Relaxed surfaces of SrAl2C2 (P-3m1)

Miller indices refer to the conventional cell with roughly a = 3.5 Å, c = 6.6 Å. A slab's termination, or an adsorbate's site, needn't be the most stable one. Unless it was free, the lattice is the bulk crystal's, which may come from another functional.

A (01-11) slab (12 Al, 12 C and 6 Sr atoms), relaxed in r2SCAN:
30
Lattice="3.5188 0 0 -1.7594 7.2553 0 0 0 30.8507" pbc="T T F"
Al 1.759 4.093 8.009
Sr 0 0.038 8.217
C 0 4.971 8.419
C 1.759 2.218 8.739
Al 0 2.987 9.449
Al 0 5.457 10.462
C 1.759 6.298 11.163
Sr 1.759 1.209 11.277
C 0 3.518 11.418
Al 1.759 4.354 12.099
Al 1.759 6.725 13.237
C 1.759 0.326 13.95
Sr 0 2.559 14.036
C 1.759 4.797 14.137
Al 0 5.643 14.859
Al 1.759 0.757 15.991
C 0 1.603 16.714
Sr 1.759 3.841 16.814
C 0 6.074 16.901
Al 1.759 6.93 17.614
Al 0 2.046 18.751
C 1.759 2.882 19.432
Sr 0 5.191 19.574
C 0 0.102 19.687
Al 1.759 0.943 20.389
Al 1.759 3.413 21.402
C 0 4.181 22.112
C 1.759 1.429 22.431
Sr 1.759 6.362 22.634
Al 0 2.307 22.842

A (0001) slab (8 Al, 8 C and 4 Sr atoms), relaxed in r2SCAN:
20
Lattice="3.5188 0 0 0 6.0948 0 0 0 28.5685" pbc="T T F"
Sr 0 0.101 7.975
C 1.759 5.131 9.628
C 0 1.97 9.776
Al 0 3.968 10.015
Al 1.759 1.099 10.196
Al 1.759 5.069 11.777
Al 0 2.042 11.864
C 1.759 1.011 12.341
C 0 4.07 12.257
Sr 1.759 3.065 14.298
Sr 0 6.078 14.27
C 0 2.036 16.228
C 1.759 5.072 16.311
Al 1.759 1.005 16.705
Al 0 4.073 16.792
Al 0 1.948 18.373
Al 1.759 5.174 18.554
C 1.759 1.077 18.792
C 0 4.011 18.94
Sr 1.759 2.946 20.593

A (01-12) slab (24 Al, 24 C and 12 Sr atoms), relaxed in r2SCAN:
60
Lattice="7.0376 0 0 0 8.9721 0 0 0 28.8181" pbc="T T F"
Sr 0 8.389 7.586
Al 0 5.562 8.247
Al 3.519 5.864 8.237
C 1.688 6.632 8.39
C 5.35 6.632 8.39
C 3.519 4.274 9.532
C 0 4.15 9.608
Sr 1.799 2.063 9.769
Sr 5.239 2.063 9.769
Al 1.771 5.191 9.967
Al 5.267 5.191 9.967
Al 1.805 7.862 10.089
Al 5.233 7.862 10.089
C 0 8.9 10.393
C 3.519 8.879 10.544
C 1.756 6.336 11.641
C 5.281 6.336 11.641
Al 0 7.319 11.988
Al 3.519 7.338 12.025
Al 0 0.97 12.278
Al 3.519 0.966 12.315
Sr 0 4.079 12.261
Sr 3.519 4.092 12.252
C 1.757 1.993 12.755
C 5.28 1.993 12.755
C 0 8.393 13.754
C 3.519 8.381 13.808
Al 1.755 0.434 14.192
Al 5.283 0.434 14.192
Sr 1.756 6.21 14.409
Sr 5.281 6.21 14.409
Al 1.755 3.015 14.627
Al 5.283 3.015 14.627
C 3.519 4.039 15.01
C 0 4.028 15.064
C 1.757 1.455 16.063
C 5.28 1.455 16.063
Al 0 2.478 16.54
Al 3.519 2.483 16.503
Sr 0 8.342 16.557
Sr 3.519 8.329 16.566
Al 0 5.101 16.83
Al 3.519 5.082 16.793
C 1.756 6.085 17.177
C 5.281 6.085 17.177
C 3.519 3.542 18.274
C 0 3.52 18.426
Al 1.805 4.558 18.73
Al 5.233 4.558 18.73
Al 1.771 7.23 18.851
Al 5.267 7.23 18.851
Sr 1.799 1.385 19.049
Sr 5.239 1.385 19.049
C 0 8.271 19.21
C 3.519 8.147 19.286
C 1.688 5.788 20.428
C 5.35 5.788 20.428
Al 3.519 6.557 20.581
Al 0 6.859 20.571
Sr 0 4.032 21.232
